Relaxed structures from a DFT study of COS adsorbed on bare NiAl(110)

They can include metastable forms and reference structures, such as a clean host or a free molecule. Learned potentials proposed many of the starting structures, and made any amorphous part.

A slab (Al32CNi32OS), relaxed in r2SCAN+rVV10 with the first 32 atoms held:
67
Lattice="11.4299 0 0 -5.7149 8.0822 0 0 0 23" pbc="T T F"
Al 1.429 0 5
Al 4.286 0 5
Al 7.144 0 5
Al 10.001 0 5
Ni 0 2.021 5
Ni 2.857 2.021 5
Ni 5.715 2.021 5
Ni 8.572 2.021 5
Al -1.429 4.041 5
Al 1.429 4.041 5
Al 4.286 4.041 5
Al 7.144 4.041 5
Ni -2.857 6.062 5
Ni 0 6.062 5
Ni 2.857 6.062 5
Ni 5.715 6.062 5
Ni 0 0 7.021
Ni 2.857 0 7.021
Ni 5.715 0 7.021
Ni 8.572 0 7.021
Al -1.429 2.021 7.021
Al 1.429 2.021 7.021
Al 4.286 2.021 7.021
Al 7.144 2.021 7.021
Ni -2.857 4.041 7.021
Ni 0 4.041 7.021
Ni 2.857 4.041 7.021
Ni 5.715 4.041 7.021
Al -4.286 6.062 7.021
Al -1.429 6.062 7.021
Al 1.429 6.062 7.021
Al 4.286 6.062 7.021
Al 1.43 0.012 9.022
Al 4.282 0.015 9.024
Ni -0.014 2.019 9.007
Ni 8.568 2.021 9.038
Al -1.43 4.04 9.001
Al 1.418 4.042 9.037
Al 7.151 4.037 9.04
Ni -0.022 6.048 8.99
Ni -2.845 6.074 9.004
Al 1.424 8.076 9.026
Al 4.292 8.067 9.018
Ni 5.721 2.016 9.059
Ni 2.871 2.067 9.089
Al 4.29 4.044 9.083
Ni 2.844 6.031 9.055
Ni 5.734 6.032 9.055
Ni 0.003 0.017 10.94
Ni 2.861 0.037 10.934
Ni -2.783 4.068 10.908
Ni -0.062 4.055 10.915
Ni -0.026 8.073 10.907
Ni 2.878 8.08 10.919
Ni 5.787 4.175 11.001
Al 1.383 2.007 11.11
Ni 2.751 4.094 11.112
Al -4.238 6.13 11.132
Al 1.372 6.124 11.088
Al 4.294 6.117 11.106
Al -1.421 2.018 11.161
Al 4.296 2.021 11.185
Al 7.199 1.98 11.164
Al -1.432 6.091 11.16
S 5.802 2.796 12.773
C 2.763 4.13 12.864
O 2.729 4.153 14.009

A slab (Al32CNi32OS), relaxed in r2SCAN+rVV10 with the first 32 atoms held:
67
Lattice="11.4299 0 0 -5.7149 8.0822 0 0 0 23" pbc="T T F"
Al 1.429 0 5
Al 4.286 0 5
Al 7.144 0 5
Al 10.001 0 5
Ni 0 2.021 5
Ni 2.857 2.021 5
Ni 5.715 2.021 5
Ni 8.572 2.021 5
Al -1.429 4.041 5
Al 1.429 4.041 5
Al 4.286 4.041 5
Al 7.144 4.041 5
Ni -2.857 6.062 5
Ni 0 6.062 5
Ni 2.857 6.062 5
Ni 5.715 6.062 5
Ni 0 0 7.021
Ni 2.857 0 7.021
Ni 5.715 0 7.021
Ni 8.572 0 7.021
Al -1.429 2.021 7.021
Al 1.429 2.021 7.021
Al 4.286 2.021 7.021
Al 7.144 2.021 7.021
Ni -2.857 4.041 7.021
Ni 0 4.041 7.021
Ni 2.857 4.041 7.021
Ni 5.715 4.041 7.021
Al -4.286 6.062 7.021
Al -1.429 6.062 7.021
Al 1.429 6.062 7.021
Al 4.286 6.062 7.021
Al 1.432 0.012 9.011
Al 4.259 0.012 9.015
Ni 0.009 2.049 8.996
Ni 5.724 2.019 9.038
Ni 8.567 2.006 9.049
Ni 2.84 2.069 9.043
Al -1.44 4.045 9.028
Al 7.154 4.029 9.018
Ni 5.745 6.042 9
Ni -2.874 6.055 9.007
Ni -0.012 6.076 9.044
Al 4.31 8.081 9.016
Al 7.142 0 9.065
Al 4.278 4.049 9.056
Al 1.436 4.063 9.054
Ni 2.853 6.053 9.097
Ni 0.057 0.013 10.933
Ni 2.807 0.016 10.934
Ni 5.779 4.02 10.926
Ni -0.03 4.077 10.93
Ni 5.524 0.009 10.999
Ni 8.756 0.011 10.994
Ni 8.551 4.012 10.953
Al 1.403 2.025 11.108
Al 4.26 2.034 11.082
Al -1.381 2.05 11.13
Al -1.498 6.045 11.132
Al 1.385 6.129 11.122
Al 4.382 6.082 11.078
Al 7.141 1.988 11.175
Ni 2.837 4.116 11.175
Al -4.277 6.059 11.157
S 1.433 8.037 12.57
C 2.852 4.164 12.924
O 2.85 4.185 14.07

A slab (Al32CNi32OS), relaxed in rev-vdW-DF2 with the first 32 atoms held:
67
Lattice="11.5225 0 0 -5.7612 8.1476 0 0 0 23.1863" pbc="T T F"
Al 1.441 0 5.04
Al 4.321 0 5.04
Al 7.202 0 5.04
Al 10.082 0 5.04
Ni 0 2.037 5.04
Ni 2.88 2.037 5.04
Ni 5.761 2.037 5.04
Ni 8.641 2.037 5.04
Al -1.441 4.074 5.04
Al 1.441 4.074 5.04
Al 4.321 4.074 5.04
Al 7.202 4.074 5.04
Ni -2.88 6.111 5.04
Ni 0 6.111 5.04
Ni 2.88 6.111 5.04
Ni 5.761 6.111 5.04
Ni 0 0 7.078
Ni 2.88 0 7.078
Ni 5.761 0 7.078
Ni 8.641 0 7.078
Al -1.441 2.037 7.078
Al 1.441 2.037 7.078
Al 4.321 2.037 7.078
Al 7.202 2.037 7.078
Ni -2.88 4.074 7.078
Ni 0 4.074 7.078
Ni 2.88 4.074 7.078
Ni 5.761 4.074 7.078
Al -4.321 6.111 7.078
Al -1.441 6.111 7.078
Al 1.441 6.111 7.078
Al 4.321 6.111 7.078
Al 4.31 0.012 9.109
Ni 2.869 2.035 9.087
Ni 5.749 2.034 9.062
Ni 8.666 2.029 9.138
Ni -0.009 2.054 9.133
Al -1.45 4.065 9.131
Al 1.444 4.078 9.104
Al 4.321 4.072 9.095
Al 7.21 4.071 9.127
Ni -0.033 6.105 9.142
Ni 2.887 6.106 9.069
Ni 5.772 6.107 9.078
Al -4.321 8.14 9.073
Al 1.44 8.14 9.062
Al 4.331 8.13 9.105
Ni -2.844 6.092 9.186
Ni 2.822 0.037 11.01
Ni 5.811 0.03 10.989
Ni 2.912 4.077 11.021
Ni 5.717 4.068 11.024
Ni -5.721 8.124 11.01
Ni 2.845 8.115 10.987
Ni 8.608 4.022 11.116
Ni -0.006 4.084 11.084
Al 4.31 2.023 11.248
Al 7.154 2.021 11.184
Al 1.442 2.056 11.248
Al 1.471 6.105 11.2
Al 4.327 6.121 11.24
Al 7.176 6.106 11.233
Al 10.106 1.886 11.29
Al -1.432 6.328 11.376
C -1.16 4.418 12.563
O -1.339 5.598 13.101
S -2.168 3.083 13.181

A slab (Al32CNi32OS), relaxed in vdW-DF2 with the first 32 atoms held:
67
Lattice="11.7522 0 0 -5.8761 8.3101 0 0 0 23.6486" pbc="T T F"
Al 1.469 0 5.141
Al 4.407 0 5.141
Al 7.346 0 5.141
Al 10.283 0 5.141
Ni 0 2.078 5.141
Ni 2.938 2.078 5.141
Ni 5.876 2.078 5.141
Ni 8.814 2.078 5.141
Al -1.469 4.155 5.141
Al 1.469 4.155 5.141
Al 4.407 4.155 5.141
Al 7.346 4.155 5.141
Ni -2.938 6.233 5.141
Ni 0 6.233 5.141
Ni 2.938 6.233 5.141
Ni 5.876 6.233 5.141
Ni 0 0 7.219
Ni 2.938 0 7.219
Ni 5.876 0 7.219
Ni 8.814 0 7.219
Al -1.469 2.078 7.219
Al 1.469 2.078 7.219
Al 4.407 2.078 7.219
Al 7.346 2.078 7.219
Ni -2.938 4.155 7.219
Ni 0 4.155 7.219
Ni 2.938 4.155 7.219
Ni 5.876 4.155 7.219
Al -4.407 6.233 7.219
Al -1.469 6.233 7.219
Al 1.469 6.233 7.219
Al 4.407 6.233 7.219
Ni 2.93 2.066 9.248
Ni 5.857 2.066 9.223
Ni 2.951 6.237 9.23
Ni 5.883 6.238 9.243
Al 1.474 8.305 9.248
Al 4.392 0.008 9.284
Ni -0.012 2.105 9.324
Ni 8.845 2.079 9.322
Al 1.487 4.161 9.28
Al 4.406 4.153 9.276
Al 7.327 4.153 9.291
Ni -0.032 6.226 9.326
Al -4.409 8.302 9.261
Al 4.42 8.3 9.286
Al -1.471 4.15 9.397
Ni -2.897 6.202 9.373
Ni 2.881 0.038 11.241
Ni 5.915 0.028 11.206
Ni -5.843 8.29 11.243
Ni 2.921 8.285 11.218
Ni 5.799 4.15 11.263
Ni 8.605 4.073 11.314
Ni 2.992 4.161 11.253
Al 7.258 2.037 11.413
Ni 0.146 4.175 11.356
Al 1.534 6.251 11.421
Al 10.304 1.927 11.53
Al 1.498 2.082 11.476
Al 4.391 2.06 11.479
Al 4.418 6.249 11.478
Al 7.307 6.23 11.47
Al -1.467 6.487 11.609
C -1.037 4.509 12.846
O -1.321 5.702 13.308
S -2.064 3.167 13.46

A slab (Al32CNi32OS), relaxed in rev-vdW-DF2 with the first 32 atoms held:
67
Lattice="11.5225 0 0 -5.7612 8.1476 0 0 0 23.1863" pbc="T T F"
Al 1.441 0 5.04
Al 4.321 0 5.04
Al 7.202 0 5.04
Al 10.082 0 5.04
Ni 0 2.037 5.04
Ni 2.88 2.037 5.04
Ni 5.761 2.037 5.04
Ni 8.641 2.037 5.04
Al -1.441 4.074 5.04
Al 1.441 4.074 5.04
Al 4.321 4.074 5.04
Al 7.202 4.074 5.04
Ni -2.88 6.111 5.04
Ni 0 6.111 5.04
Ni 2.88 6.111 5.04
Ni 5.761 6.111 5.04
Ni 0 0 7.078
Ni 2.88 0 7.078
Ni 5.761 0 7.078
Ni 8.641 0 7.078
Al -1.441 2.037 7.078
Al 1.441 2.037 7.078
Al 4.321 2.037 7.078
Al 7.202 2.037 7.078
Ni -2.88 4.074 7.078
Ni 0 4.074 7.078
Ni 2.88 4.074 7.078
Ni 5.761 4.074 7.078
Al -4.321 6.111 7.078
Al -1.441 6.111 7.078
Al 1.441 6.111 7.078
Al 4.321 6.111 7.078
Al 1.443 0.012 9.085
Al 4.289 0.013 9.086
Al 7.2 0.002 9.144
Al 10.11 0 9.087
Ni 5.77 2.034 9.11
Ni 8.636 2.02 9.123
Ni 0.011 2.07 9.063
Ni 2.863 2.09 9.114
Al -1.452 4.078 9.102
Al 1.449 4.097 9.128
Al 4.311 4.082 9.133
Al 7.213 4.061 9.09
Ni -2.897 6.101 9.074
Ni -0.012 6.129 9.116
Ni 5.79 6.088 9.068
Ni 2.874 6.103 9.177
Ni 0.06 0.016 11.027
Ni 2.827 0.019 11.027
Ni 8.62 4.045 11.045
Ni -0.03 4.115 11.021
Ni 5.828 4.053 11.015
Ni 5.548 0.009 11.085
Ni 8.848 0.016 11.081
Al 1.415 2.045 11.206
Al -1.389 2.072 11.234
Al 4.29 2.058 11.184
Al -1.516 6.093 11.238
Al 4.423 6.132 11.178
Al 1.393 6.183 11.211
Al 7.197 2.007 11.266
Ni 2.857 4.16 11.277
Al -4.311 6.109 11.258
S 1.445 8.107 12.656
C 2.874 4.215 13.042
O 2.87 4.244 14.197

A slab (Al32CNi32OS), relaxed in vdW-DF2 with the first 32 atoms held:
67
Lattice="11.7522 0 0 -5.8761 8.3101 0 0 0 23.6486" pbc="T T F"
Al 1.469 0 5.141
Al 4.407 0 5.141
Al 7.346 0 5.141
Al 10.283 0 5.141
Ni 0 2.078 5.141
Ni 2.938 2.078 5.141
Ni 5.876 2.078 5.141
Ni 8.814 2.078 5.141
Al -1.469 4.155 5.141
Al 1.469 4.155 5.141
Al 4.407 4.155 5.141
Al 7.346 4.155 5.141
Ni -2.938 6.233 5.141
Ni 0 6.233 5.141
Ni 2.938 6.233 5.141
Ni 5.876 6.233 5.141
Ni 0 0 7.219
Ni 2.938 0 7.219
Ni 5.876 0 7.219
Ni 8.814 0 7.219
Al -1.469 2.078 7.219
Al 1.469 2.078 7.219
Al 4.407 2.078 7.219
Al 7.346 2.078 7.219
Ni -2.938 4.155 7.219
Ni 0 4.155 7.219
Ni 2.938 4.155 7.219
Ni 5.876 4.155 7.219
Al -4.407 6.233 7.219
Al -1.469 6.233 7.219
Al 1.469 6.233 7.219
Al 4.407 6.233 7.219
Ni 0.017 2.119 9.227
Ni -2.954 6.217 9.239
Ni 5.904 6.202 9.23
Al 1.471 0.011 9.269
Al 4.367 0.011 9.268
Al 7.345 0.005 9.335
Al 10.321 0.002 9.27
Ni 2.92 2.132 9.273
Ni 5.883 2.072 9.285
Ni 8.806 2.058 9.301
Al 7.359 4.142 9.274
Al -1.479 4.161 9.293
Al 1.488 4.181 9.336
Al 4.388 4.165 9.341
Ni -0.006 6.256 9.291
Ni 2.928 6.226 9.375
Ni 5.958 4.128 11.246
Ni 0.08 0.023 11.262
Ni 2.868 0.024 11.26
Ni 5.609 0.008 11.313
Ni 9.077 0.029 11.309
Ni 8.792 4.118 11.283
Ni -0.033 4.211 11.261
Al 1.445 2.101 11.43
Al 4.364 2.107 11.4
Al 1.409 6.33 11.444
Al 4.539 6.261 11.398
Al 7.337 2.039 11.498
Al -1.398 2.125 11.47
Al -4.394 6.229 11.497
Al -1.566 6.212 11.473
Ni 2.912 4.28 11.598
S 1.475 8.277 12.914
C 2.995 4.323 13.404
O 3.039 4.342 14.558
